Relaxed structures: P-4m2 InGaP2(112) [zincblende (110)] on Pnma LaInO3(100)

1 cell of InGaP2(112) on 1 of LaInO3(100), with [1-10] along [001]; the film is strained by +2.5% and +1.6% in the plane and −1.1% along its normal. The learned potential PET-MAD placed the film on the substrate, for up to three pairs of terminations. DFT then relaxed up to 6 Å on each side of the interface, with the rest of the substrate held and the rest of the film rigid, and the same atoms of each slab alone.

The interface (11 Ga, 25 In, 14 La, 42 O and 22 P atoms), relaxed in r2SCAN+rVV10:
114
Lattice="5.7234 0 0 0 8.2268 0 0 0 56" pbc="T T F"
O 3.78 0.142 7.266
O 3.778 3.973 7.265
O 0.653 2.057 7.859
La 3.011 6.172 7.925
In 5.638 0.11 8.207
In 5.637 4.004 8.207
La 2.931 2.059 8.33
O 5.314 6.168 8.3
O 1.694 4.598 9.273
O 1.693 7.744 9.273
O 4.659 0.428 10.06
O 4.656 3.676 10.056
O 2.215 2.056 10.792
La 0.122 6.171 10.753
In 2.838 0.021 11.091
In 2.838 4.093 11.092
O 3.464 6.17 11.262
La 5.637 2.055 11.467
O 1.121 4.61 12.292
O 1.121 7.731 12.292
O 3.982 0.496 12.904
O 3.982 3.617 12.904
O 0.654 2.057 13.813
La 2.772 6.17 13.765
In 0 0 14.083
In 0 4.113 14.083
La 2.951 2.057 14.402
O 5.069 6.17 14.354
O 1.741 4.61 15.262
O 1.741 7.731 15.262
O 4.603 0.496 15.875
O 4.603 3.617 15.875
La 0.089 6.17 16.736
O 2.208 2.057 16.783
In 2.862 0 17.054
In 2.862 4.113 17.054
O 3.516 6.17 17.324
La 5.634 2.057 17.372
O 1.121 4.61 18.233
O 1.121 7.731 18.233
O 3.982 0.496 18.845
O 3.982 3.617 18.845
La 2.772 6.17 19.706
O 0.654 2.057 19.753
In 0 0 20.024
In 0 4.113 20.024
La 2.951 2.057 20.342
O 5.069 6.17 20.294
O 1.741 4.61 21.203
O 1.741 7.731 21.203
O 4.592 0.455 21.832
O 4.582 3.642 21.814
O 2.314 2.05 22.716
La 0.045 6.17 22.706
In 2.867 4.126 23.01
In 2.862 8.214 23.015
La 0.019 2.058 23.169
O 3.398 6.172 23.324
O 1.004 4.423 23.968
O 1.029 7.877 24.029
O 3.758 0.411 25.033
O 3.788 3.673 24.978
O 0.527 2.05 25.516
O 5.155 6.154 25.611
In 5.702 4.133 25.778
La 2.836 6.203 25.799
In 5.677 8.193 25.816
La 2.711 2.086 26.377
O 1.706 4.378 27.004
O 1.604 8.059 27.137
P 5.111 2.107 28.503
P 4.757 6.445 28.643
Ga 0.653 8.214 28.814
In 0.583 4.417 28.876
P 2.196 0.077 30.606
In 3.617 2.226 30.577
Ga 3.604 6.354 30.685
P 2.209 4.382 30.777
P 5.059 6.27 32.584
In 0.7 0.211 32.653
P 5.022 2.348 32.707
Ga 0.735 4.294 32.663
Ga 3.602 2.272 34.634
P 2.182 4.231 34.56
In 3.567 6.384 34.637
P 2.183 0.311 34.71
P 5.043 2.201 36.544
Ga 0.741 0.242 36.618
In 0.705 4.354 36.621
P 5.044 6.508 36.694
P 2.182 0.171 38.528
In 3.567 2.324 38.605
Ga 3.602 6.439 38.602
P 2.183 4.478 38.678
P 5.043 6.368 40.512
In 0.705 0.294 40.588
Ga 0.741 4.409 40.586
P 5.044 2.449 40.662
P 2.182 4.338 42.496
P 2.183 0.419 42.645
Ga 3.602 2.379 42.57
In 3.567 6.491 42.572
Ga 0.724 0.355 44.529
P 5.002 2.305 44.502
In 0.691 4.442 44.526
P 5.035 6.605 44.637
P 2.192 0.27 46.45
In 3.568 2.429 46.638
P 2.177 4.575 46.607
Ga 3.587 6.533 46.571
In 0.334 0.332 48.133
Ga 0.332 4.527 48.06
P 4.793 6.422 48.631
P 5.005 2.549 48.762

The strained slab of P-4m2 InGaP2(112) [zincblende (110)] alone (11 Ga, 11 In and 22 P atoms), relaxed in r2SCAN+rVV10:
44
Lattice="5.7234 0 0 0 8.2268 0 0 0 33.6" pbc="T T F"
P 5.015 2.083 6.638
P 4.794 6.456 6.771
In 0.323 4.311 7.265
Ga 0.335 0.116 7.368
P 2.191 0.065 8.801
In 3.575 2.222 8.752
Ga 3.598 6.33 8.828
P 2.191 4.376 8.949
P 5.038 6.262 10.768
In 0.688 0.203 10.873
P 5.004 2.343 10.896
Ga 0.727 4.29 10.869
Ga 3.602 2.264 12.833
P 2.182 4.223 12.759
In 3.567 6.376 12.835
P 2.183 0.304 12.908
P 5.044 2.193 14.743
Ga 0.741 0.234 14.817
In 0.706 4.346 14.819
P 5.044 6.5 14.892
P 2.182 0.163 16.727
In 3.567 2.316 16.803
Ga 3.602 6.431 16.801
P 2.183 4.471 16.876
P 5.044 6.36 18.71
In 0.706 0.286 18.787
Ga 0.741 4.401 18.785
P 5.044 2.441 18.86
P 2.182 4.33 20.694
P 2.183 0.411 20.844
Ga 3.602 2.372 20.769
In 3.567 6.483 20.771
Ga 0.724 0.348 22.727
P 5.003 2.297 22.701
In 0.691 4.435 22.725
P 5.035 6.598 22.836
P 2.192 0.263 24.648
In 3.568 2.421 24.836
P 2.177 4.567 24.805
Ga 3.587 6.526 24.77
In 0.334 0.324 26.332
Ga 0.333 4.52 26.258
P 4.793 6.415 26.829
P 5.005 2.541 26.961
